Relaxed structures: P4/nmm LaOF(100) on Ia-3 Pr2O3(110)

4 cells of LaOF(100) on 1 of Pr2O3(110), with [02-1] along [1-1-1]; the film is strained by −2.3% and −3.3% in the plane and +2.7% along its normal. The learned potential PET-MAD placed the film on the substrate, for up to three pairs of terminations. DFT then relaxed up to 6 Å on each side of the interface, with the rest of the substrate held and the rest of the film rigid, and the same atoms of each slab alone.

The strained slab of P4/nmm LaOF(100) alone (36 F, 36 La and 36 O atoms), relaxed in r2SCAN+rVV10:
108
Lattice="9.7133 0 0 -3.2378 9.1578 0 0 0 30.24" pbc="T T F"
O 2.468 0.042 6.814
O -0.77 2.331 6.814
O 5.705 4.621 6.814
O 2.468 6.91 6.814
La 1.519 2.134 6.919
F 4.041 2.267 6.865
La 7.994 4.423 6.919
F 0.803 4.556 6.865
La 4.756 6.713 6.919
F 7.279 6.846 6.865
La 1.519 9.002 6.919
F 4.041 9.135 6.865
La 8.194 1.272 8.801
La 4.956 3.561 8.801
La 1.718 5.851 8.801
La -1.519 8.14 8.801
F 5.656 1.116 8.886
O 0.837 1.17 8.862
F 2.418 3.406 8.886
O 7.313 3.46 8.862
F -0.82 5.695 8.886
O 4.075 5.749 8.862
O 0.837 8.039 8.862
F 5.656 7.985 8.886
O 8.871 2.228 10.949
O 5.633 4.518 10.949
O 2.395 6.807 10.949
O -0.843 9.097 10.949
La 1.506 2.116 10.976
F 4.041 2.267 10.95
La 7.982 4.405 10.976
F 0.803 4.556 10.95
La 4.744 6.694 10.976
F 7.279 6.846 10.95
La 1.506 8.984 10.976
F 4.041 9.135 10.95
O 0.814 1.14 13.036
F 5.646 1.103 13.038
La 8.188 1.258 13.036
F 2.408 3.393 13.038
O 7.289 3.429 13.036
La 4.95 3.547 13.036
F -0.83 5.682 13.038
O 4.051 5.718 13.036
La 1.712 5.836 13.036
O 0.814 8.008 13.036
F 5.646 7.972 13.038
La -1.526 8.126 13.036
La 1.495 2.112 15.12
O 8.868 2.23 15.119
F 4.037 2.267 15.121
La 7.97 4.401 15.12
O 5.631 4.519 15.119
F 0.799 4.556 15.121
La 4.732 6.691 15.12
O 2.393 6.809 15.119
F 7.274 6.846 15.121
La 1.495 8.98 15.12
O -0.845 9.098 15.119
F 4.037 9.135 15.121
O 0.814 1.14 17.203
F 5.646 1.103 17.205
La 8.188 1.258 17.203
F 2.408 3.393 17.205
O 7.289 3.429 17.203
La 4.95 3.547 17.203
F -0.83 5.682 17.205
O 4.051 5.718 17.203
La 1.712 5.836 17.203
O 0.814 8.008 17.203
F 5.646 7.972 17.205
La -1.526 8.126 17.203
La 1.497 2.105 19.266
O 8.866 2.222 19.292
F 4.04 2.266 19.295
La 7.972 4.394 19.266
O 5.628 4.512 19.292
F 0.802 4.556 19.295
La 4.735 6.684 19.266
O 2.391 6.801 19.292
F 7.278 6.845 19.295
La 1.497 8.973 19.266
O -0.847 9.091 19.292
F 4.04 9.134 19.295
F 5.655 1.115 21.364
O 0.838 1.173 21.39
La 8.196 1.275 21.437
F 2.417 3.405 21.364
O 7.314 3.463 21.39
La 4.958 3.564 21.437
F -0.821 5.694 21.364
O 4.076 5.752 21.39
La 1.72 5.854 21.437
O 0.838 8.042 21.39
F 5.655 7.984 21.364
La -1.518 8.143 21.437
O 2.463 0.034 23.445
La 1.516 2.134 23.362
O -0.775 2.324 23.445
F 4.046 2.274 23.36
La 7.991 4.424 23.362
F 0.808 4.563 23.36
O 5.701 4.613 23.445
La 4.753 6.713 23.362
O 2.463 6.902 23.445
F 7.283 6.853 23.36
La 1.516 9.003 23.362
F 4.046 9.142 23.36

The interface (36 F, 36 La, 96 O and 40 Pr atoms), relaxed in r2SCAN+rVV10:
208
Lattice="9.7133 0 0 -3.2378 9.1578 0 0 0 50.4" pbc="T T F"
O 5.508 0.887 6.827
Pr 1.831 5.555 6.75
O 4.161 5.484 6.926
O 5.801 8.458 6.851
Pr 4.645 3.156 6.985
O -0.451 5.91 7.046
Pr -1.797 7.779 6.975
Pr 7.79 1.261 7.17
O 2.131 3.393 7.151
O 6.869 3.48 7.257
O -0.818 9.1 8.523
Pr 4.704 6.978 8.578
O 2.193 6.778 8.669
O -0.578 2.375 8.818
Pr -1.568 4.563 8.813
O 7.086 6.776 8.901
Pr 1.596 9.155 8.881
Pr 1.749 2.193 9.135
O 4.24 2.357 9.13
O 7.221 0.102 9.155
O 7.031 3.436 10.748
O 4.31 5.918 10.74
Pr -1.449 7.882 10.71
Pr 8.248 1.405 10.908
O -0.545 5.603 10.851
Pr 1.805 5.985 10.921
O 2.204 3.648 10.999
O 0.868 0.888 11.067
Pr 4.689 3.571 11.129
O 0.865 8.288 11.058
O 4.124 9.149 12.611
Pr 7.9 4.716 12.689
O -2.462 7.107 12.709
O 4.013 1.982 12.829
Pr 1.619 2.289 12.927
Pr 4.857 6.868 12.927
O -0.775 2.597 13.025
O 2.462 6.63 13.144
O 5.59 4.588 13.242
Pr 1.813 9.021 13.164
Pr 8.288 1.008 14.672
O 2.352 3.703 14.744
O 1.046 0.933 14.842
O -0.886 5.446 14.76
Pr 4.663 3.16 14.909
Pr -1.813 7.739 14.909
O 0.531 8.165 14.977
O 5.945 1.162 15.075
Pr 1.425 5.861 15.147
O 5.43 7.848 15.059
O 5.7 4.51 16.577
O 8.667 2.242 16.675
Pr 1.425 2.427 16.654
O 2.707 7.003 16.794
Pr 4.857 0 16.892
Pr -1.619 4.579 16.892
O 3.769 2.155 16.99
Pr 5.051 6.731 17.13
O -2.192 6.916 17.109
O 0.775 4.648 17.207
Pr 5.051 3.297 18.637
O 1.046 1.309 18.725
O 0.531 7.996 18.709
O 5.945 0.993 18.807
Pr 8.288 1.419 18.875
Pr 1.813 5.998 18.875
O 5.43 8.225 18.942
O 7.361 3.712 19.025
O 4.124 5.455 19.041
Pr -1.813 8.15 19.112
O 0.877 4.586 20.542
Pr 4.648 0.14 20.632
O 3.996 2.532 20.626
Pr 1.605 2.298 20.841
O 7.264 6.557 20.778
Pr 4.868 6.864 20.892
O 2.476 7.191 20.961
O 8.926 2.051 21.072
Pr -1.415 4.439 21.097
O 2.339 0.016 21.206
Pr 1.836 5.629 22.628
O 5.528 0.866 22.722
O 5.608 8.26 22.718
Pr 4.627 3.168 22.823
O 4.293 5.527 22.826
O 6.982 3.588 22.927
Pr -1.809 7.715 22.894
O 2.155 3.295 22.96
O -0.515 5.71 23.04
Pr 7.853 1.238 23.054
O -0.839 9.086 24.605
O -0.597 2.384 24.728
O 2.194 6.803 24.676
Pr 4.698 7.009 24.733
Pr 8.041 4.546 24.778
O 7.041 6.666 24.943
Pr 4.86 0.021 24.955
O 7.224 0.052 25.037
Pr 1.764 2.098 24.965
O 4.185 2.395 25.001
O 4.135 5.709 26.748
La 8.198 1.291 26.816
O 7.164 3.513 26.765
F -0.646 5.561 26.809
La -1.583 8.037 26.795
O 0.864 1.075 26.914
F 2.249 3.492 26.892
La 1.778 5.954 26.889
O 0.785 8.063 26.917
La 4.861 3.495 27.017
F 5.619 8.04 27.032
F 5.651 1.122 27.094
F -2.405 6.804 28.922
O 2.423 6.808 28.947
La 1.455 2.071 29.003
O 8.83 2.247 28.959
F 3.971 2.289 29.005
La 7.968 4.394 28.963
O 5.616 4.527 29.028
F 0.795 4.565 29.012
La 4.765 6.716 28.973
La 1.463 8.983 29.021
O -0.874 9.067 29.018
F 4.021 9.136 29.043
O 0.779 1.137 31.075
F 5.607 1.119 31.088
La 8.151 1.256 31.067
F 2.395 3.383 31.088
O 7.283 3.434 31.064
La 4.929 3.559 31.095
F -0.851 5.675 31.059
O 4.037 5.734 31.073
La 1.7 5.822 31.071
O 0.81 7.985 31.085
F 5.647 7.956 31.056
La -1.545 8.113 31.069
La 1.486 2.105 33.16
O 8.852 2.228 33.16
F 4.022 2.264 33.161
La 7.962 4.395 33.16
O 5.615 4.518 33.16
F 0.784 4.553 33.161
La 4.724 6.684 33.16
O 2.377 6.807 33.16
F 7.26 6.843 33.161
La 1.486 8.974 33.16
O -0.861 9.097 33.16
F 4.022 9.132 33.161
O 0.796 1.139 35.243
F 5.626 1.103 35.245
La 8.163 1.262 35.244
F 2.389 3.393 35.245
O 7.272 3.429 35.243
La 4.925 3.552 35.244
F -0.849 5.682 35.245
O 4.034 5.718 35.243
La 1.687 5.841 35.244
O 0.796 8.008 35.243
F 5.626 7.972 35.245
La -1.551 8.131 35.244
La 1.486 2.105 37.327
O 8.852 2.228 37.327
F 4.022 2.264 37.329
La 7.962 4.395 37.327
O 5.615 4.518 37.327
F 0.784 4.553 37.329
La 4.724 6.684 37.327
O 2.377 6.807 37.327
F 7.26 6.843 37.329
La 1.486 8.974 37.327
O -0.861 9.097 37.327
F 4.022 9.132 37.329
O 0.803 1.144 39.416
F 5.628 1.1 39.419
La 8.17 1.262 39.39
F 2.39 3.39 39.419
O 7.278 3.433 39.416
La 4.932 3.552 39.39
F -0.847 5.679 39.419
O 4.04 5.723 39.416
La 1.694 5.841 39.39
O 0.803 8.012 39.416
F 5.628 7.969 39.419
La -1.543 8.131 39.39
O 8.829 2.194 41.514
F 4.013 2.251 41.488
F 0.776 4.541 41.488
O 5.591 4.484 41.514
O 2.353 6.773 41.514
F 7.251 6.83 41.488
O -0.885 9.063 41.514
F 4.013 9.12 41.488
La 1.472 2.092 41.561
La 7.948 4.381 41.561
La 4.71 6.671 41.561
La 1.472 8.96 41.561
F 5.623 1.093 43.483
La 8.149 1.235 43.486
F 2.385 3.382 43.483
La 4.911 3.524 43.486
F -0.853 5.672 43.483
La 1.673 5.814 43.486
F 5.623 7.961 43.483
La -1.565 8.103 43.486
O 0.731 1.042 43.569
O 7.207 3.331 43.569
O 3.969 5.621 43.569
O 0.731 7.91 43.569
